Relaxed structures from a DFT study of the etch step Cl2(g) → Cl (on 1 O) + Cl (on 3 Y) (Cl2 breaking its Cl-Cl bond) on bare bixbyite Y2O3(111)

They can include metastable forms, forms that only their symmetry keeps from distorting, and reference structures, such as a clean host or a free molecule. Many lattices were held, and may come from another functional. Learned potentials proposed many of the starting structures, and made any amorphous part.

A slab (2 Cl, 72 O and 48 Y atoms), relaxed in r2SCAN+rVV10 with the first 40 atoms held:
122
Lattice="14.9658 0 0 -7.4829 12.9608 0 0 0 25" pbc="T T F"
O -0.028 6.558 6
O -1.793 9.699 6
O 1.81 9.658 6.001
O 3.585 6.307 6.317
O -3.818 6.697 6.316
O 0.222 12.912 6.317
O 9.199 3.11 6.449
O 7.665 6.412 6.45
O 10.955 0.029 6.457
O 5.573 3.434 6.451
O 2.027 3.454 6.459
O 9.457 9.473 6.458
Y -0.003 8.639 6.75
Y 7.278 2.026 6.811
Y 9.565 5.29 6.811
Y 5.596 5.64 6.811
Y -1.866 5.791 6.893
Y 3.394 8.45 6.894
Y -1.538 11.675 6.894
Y 11.103 2.109 7.04
Y 3.754 2.286 7.041
Y 1.62 5.534 7.039
Y 7.582 8.562 7.041
Y -3.504 8.785 7.039
Y 1.873 11.597 7.039
Y 0.318 2.337 7.259
Y -5.621 11.512 7.259
Y 5.294 12.068 7.259
O 1.976 0.774 7.368
O 13.301 1.325 7.368
O 7.161 10.857 7.368
O 5.379 0.816 7.641
O 11.563 4.25 7.64
O 5.496 7.889 7.642
O -0.355 4.382 7.806
O 3.86 10.463 7.806
O -3.515 11.071 7.805
O -1.696 7.598 8.076
O 1.743 7.694 8.076
O -0.058 10.624 8.076
O 7.55 2.283 8.995
O 5.676 5.262 8.986
O 9.199 5.401 8.98
O 10.993 1.904 9.22
O 3.648 2.487 9.226
O 7.818 8.568 9.214
O 2.007 5.136 9.366
O -4.065 8.647 9.353
O -5.808 11.659 9.436
O 2.029 12.139 9.361
O 5.514 12.157 9.438
O 0.287 2.112 9.45
Y 2.138 0.882 9.837
Y 5.601 1.313 9.84
Y 11.018 4.163 9.803
Y 5.848 7.463 9.813
Y 7.17 10.671 9.83
Y 13.122 1.397 9.876
Y -0.005 4.326 10.021
Y 7.486 4.323 10.024
Y -3.759 10.796 10.011
Y 3.735 10.799 10.023
Y 9.108 1.177 10.246
Y 3.936 4.49 10.206
Y 1.822 7.268 10.218
Y 9.376 7.298 10.233
Y -2.15 7.754 10.194
Y 0.3 10.906 10.195
O -0.291 6.54 10.609
O 1.994 9.457 10.632
O -1.724 9.934 10.565
O -2.013 3.517 10.686
O 5.455 9.461 10.672
O -3.439 12.942 10.683
O 11.324 6.152 10.827
O 3.955 6.745 10.82
O 7.176 0.046 10.884
O 5.78 3.221 11.125
O 9.292 3.396 11.079
O 7.396 6.353 11.073
O 13.173 0.942 12.005
O 1.7 1.051 11.965
O 7.546 10.981 11.956
O 0.352 4.267 12.24
O -3.991 10.544 12.23
O 3.654 11.174 12.2
O 9.448 0.863 12.413
O 3.383 4.399 12.396
O 9.575 7.829 12.405
O 0.234 10.649 12.52
O 1.653 7.354 12.713
O -2 7.858 12.666
Y -0.322 6.317 12.791
Y -1.909 10.067 12.752
Y 2.204 9.629 12.885
Y -1.621 3.096 12.996
Y 11.21 6.371 13.001
Y 3.821 6.592 12.996
Y 5.621 10.019 12.985
Y -3.967 12.825 13.006
Y 0.07 12.764 13.094
Y 1.824 2.845 13.158
Y 9.502 3.037 13.228
Y 5.231 3.448 13.214
Y 7.674 6.627 13.239
Y 9.015 9.937 13.157
Y 14.949 0.001 13.282
Y 11.503 0.131 13.294
O -2.04 5.186 13.572
O 9.385 5.213 13.613
O 5.724 5.559 13.618
O 4.029 8.636 13.559
O -1.937 12.132 13.568
O 7.255 2.24 13.681
O 7.259 8.693 13.727
O 3.782 1.965 13.77
O 11.408 2.351 13.769
O -5.683 11.917 14.034
O 0.015 2.079 14.05
O 5.699 11.925 14.054
Cl 1.963 11.73 14.923
Cl 7.432 2.174 15.378

A slab (2 Cl, 72 O and 48 Y atoms), relaxed in r2SCAN+rVV10 with the first 40 atoms held:
122
Lattice="14.9658 0 0 -7.4829 12.9608 0 0 0 25" pbc="T T F"
O -0.028 6.558 6
O -1.793 9.699 6
O 1.81 9.658 6.001
O 3.585 6.307 6.317
O -3.818 6.697 6.316
O 0.222 12.912 6.317
O 9.199 3.11 6.449
O 7.665 6.412 6.45
O 10.955 0.029 6.457
O 5.573 3.434 6.451
O 2.027 3.454 6.459
O 9.457 9.473 6.458
Y -0.003 8.639 6.75
Y 7.278 2.026 6.811
Y 9.565 5.29 6.811
Y 5.596 5.64 6.811
Y -1.866 5.791 6.893
Y 3.394 8.45 6.894
Y -1.538 11.675 6.894
Y 11.103 2.109 7.04
Y 3.754 2.286 7.041
Y 1.62 5.534 7.039
Y 7.582 8.562 7.041
Y -3.504 8.785 7.039
Y 1.873 11.597 7.039
Y 0.318 2.337 7.259
Y -5.621 11.512 7.259
Y 5.294 12.068 7.259
O 1.976 0.774 7.368
O 13.301 1.325 7.368
O 7.161 10.857 7.368
O 5.379 0.816 7.641
O 11.563 4.25 7.64
O 5.496 7.889 7.642
O -0.355 4.382 7.806
O 3.86 10.463 7.806
O -3.515 11.071 7.805
O -1.696 7.598 8.076
O 1.743 7.694 8.076
O -0.058 10.624 8.076
O 7.552 2.283 8.987
O 5.677 5.278 8.986
O 9.197 5.4 8.989
O 10.993 1.895 9.219
O 3.624 2.488 9.216
O 7.818 8.563 9.22
O 0.29 2.112 9.441
O 2.009 5.131 9.359
O -4.054 8.653 9.358
O -5.804 11.649 9.441
O 2.037 12.136 9.363
O 5.51 12.157 9.441
Y 2.135 0.877 9.836
Y 5.582 1.339 9.814
Y 13.132 1.412 9.84
Y 11 4.152 9.827
Y 5.849 7.456 9.815
Y 7.172 10.668 9.839
Y -0.005 4.32 10.017
Y 7.486 4.304 10.045
Y -3.744 10.8 10.017
Y 3.741 10.807 10.02
Y 3.95 4.478 10.231
Y 1.824 7.231 10.191
Y 9.389 7.295 10.224
Y -2.133 7.765 10.196
Y 0.307 10.926 10.197
Y 9.111 1.185 10.26
O -0.285 6.533 10.598
O 1.982 9.44 10.601
O -1.69 9.951 10.591
O -2.012 3.514 10.682
O 5.445 9.462 10.681
O -3.439 12.944 10.679
O 7.143 0.047 10.812
O 11.348 6.161 10.803
O 3.959 6.743 10.844
O 5.729 3.251 11.059
O 9.277 3.347 11.082
O 7.38 6.35 11.099
O 13.22 0.943 11.965
O 1.688 1.039 11.961
O 7.535 10.977 11.964
O 0.368 4.259 12.227
O -3.979 10.523 12.228
O 3.627 11.136 12.236
O 9.474 0.72 12.428
O 3.421 4.396 12.427
O 9.587 7.835 12.401
O 1.668 7.317 12.687
O -1.957 7.863 12.658
O 0.307 10.711 12.659
Y -0.314 6.3 12.782
Y 2.187 9.556 12.781
Y -1.87 10.078 12.778
Y 7.383 0.044 12.993
Y -1.631 3.103 13.001
Y 11.243 6.353 12.981
Y 3.772 6.562 13.005
Y 5.609 10.004 13.004
Y -3.984 12.799 12.995
Y 1.851 2.844 13.147
Y 11.567 0.193 13.162
Y 5.367 3.282 13.236
Y 7.773 6.65 13.228
Y 9.02 9.938 13.152
Y 14.961 0.002 13.291
Y 9.344 2.994 13.318
O 7.241 2.165 13.421
O 9.454 5.214 13.447
O -2.005 5.187 13.585
O 4.002 8.616 13.591
O -1.987 12.106 13.587
O 3.801 1.92 13.725
O 11.383 2.336 13.713
O 7.269 8.692 13.731
O 5.696 5.581 13.753
O 0.022 2.083 14.04
O -5.695 11.905 14.043
O 5.674 11.935 14.045
Cl 6.879 4.738 15.169
Cl 8.5 3.547 16.258

A slab (2 Cl, 72 O and 48 Y atoms), relaxed in r2SCAN+rVV10 with the first 40 atoms held:
122
Lattice="14.9658 0 0 -7.4829 12.9608 0 0 0 25" pbc="T T F"
O -0.028 6.558 6
O -1.793 9.699 6
O 1.81 9.658 6.001
O 3.585 6.307 6.317
O -3.818 6.697 6.316
O 0.222 12.912 6.317
O 9.199 3.11 6.449
O 7.665 6.412 6.45
O 10.955 0.029 6.457
O 5.573 3.434 6.451
O 2.027 3.454 6.459
O 9.457 9.473 6.458
Y -0.003 8.639 6.75
Y 7.278 2.026 6.811
Y 9.565 5.29 6.811
Y 5.596 5.64 6.811
Y -1.866 5.791 6.893
Y 3.394 8.45 6.894
Y -1.538 11.675 6.894
Y 11.103 2.109 7.04
Y 3.754 2.286 7.041
Y 1.62 5.534 7.039
Y 7.582 8.562 7.041
Y -3.504 8.785 7.039
Y 1.873 11.597 7.039
Y 0.318 2.337 7.259
Y -5.621 11.512 7.259
Y 5.294 12.068 7.259
O 1.976 0.774 7.368
O 13.301 1.325 7.368
O 7.161 10.857 7.368
O 5.379 0.816 7.641
O 11.563 4.25 7.64
O 5.496 7.889 7.642
O -0.355 4.382 7.806
O 3.86 10.463 7.806
O -3.515 11.071 7.805
O -1.696 7.598 8.076
O 1.743 7.694 8.076
O -0.058 10.624 8.076
O 7.559 2.28 8.98
O 5.67 5.273 8.975
O 9.206 5.403 8.975
O 11.001 1.913 9.219
O 3.63 2.481 9.219
O 7.82 8.568 9.212
O 2.001 5.134 9.364
O -4.059 8.647 9.354
O -5.806 11.653 9.436
O 2.044 12.136 9.365
O 0.271 2.104 9.457
O 5.513 12.16 9.452
Y 2.138 0.878 9.834
Y 5.603 1.319 9.836
Y 11.007 4.169 9.803
Y 5.846 7.452 9.809
Y 7.174 10.665 9.827
Y 13.104 1.396 9.886
Y 0.004 4.328 10.005
Y 7.468 4.321 9.999
Y -3.751 10.794 10.014
Y 3.732 10.778 10.015
Y 9.118 1.18 10.239
Y 3.942 4.474 10.223
Y 1.829 7.259 10.22
Y 9.377 7.297 10.227
Y -2.146 7.76 10.195
Y 0.303 10.926 10.217
O -0.291 6.532 10.614
O 1.994 9.448 10.636
O -1.713 9.935 10.569
O -2.009 3.519 10.691
O 5.459 9.453 10.669
O -3.439 12.94 10.681
O 11.331 6.149 10.823
O 3.958 6.735 10.826
O 7.193 0.074 10.878
O 5.753 3.239 11.055
O 9.263 3.4 11.067
O 7.401 6.353 11.058
O 1.681 1.039 11.961
O 7.548 10.978 11.954
O 13.055 1.005 12.071
O 0.342 4.247 12.245
O -3.98 10.532 12.233
O 3.666 11.125 12.207
O 9.563 0.887 12.395
O 3.387 4.374 12.395
O 9.584 7.819 12.399
O 0.253 10.681 12.528
O 1.642 7.334 12.717
O -1.994 7.848 12.679
Y -0.328 6.323 12.792
Y -1.869 10.081 12.761
Y -1.515 3.125 12.949
Y 2.18 9.598 12.886
Y 11.198 6.354 12.993
Y 3.837 6.531 13.002
Y 5.632 9.96 12.978
Y -3.96 12.806 12.998
Y 9.026 9.927 13.15
Y 0.02 12.934 13.117
Y 1.886 2.833 13.155
Y 9.228 3.018 13.211
Y 5.382 3.338 13.219
Y 7.672 6.608 13.227
Y 7.474 12.946 13.289
Y 3.992 12.95 13.299
O 7.276 2.208 13.569
O -2.053 5.144 13.575
O 9.375 5.195 13.587
O 5.755 5.516 13.586
O 4.025 8.598 13.552
O -1.943 12.128 13.564
O 3.81 1.931 13.736
O 7.274 8.677 13.726
O 0.035 2.076 14.045
O 11.397 2.354 14.007
O -5.696 11.91 14.034
O 5.711 11.878 14.046
Cl 1.959 11.791 14.929
Cl 11.036 2.742 15.618
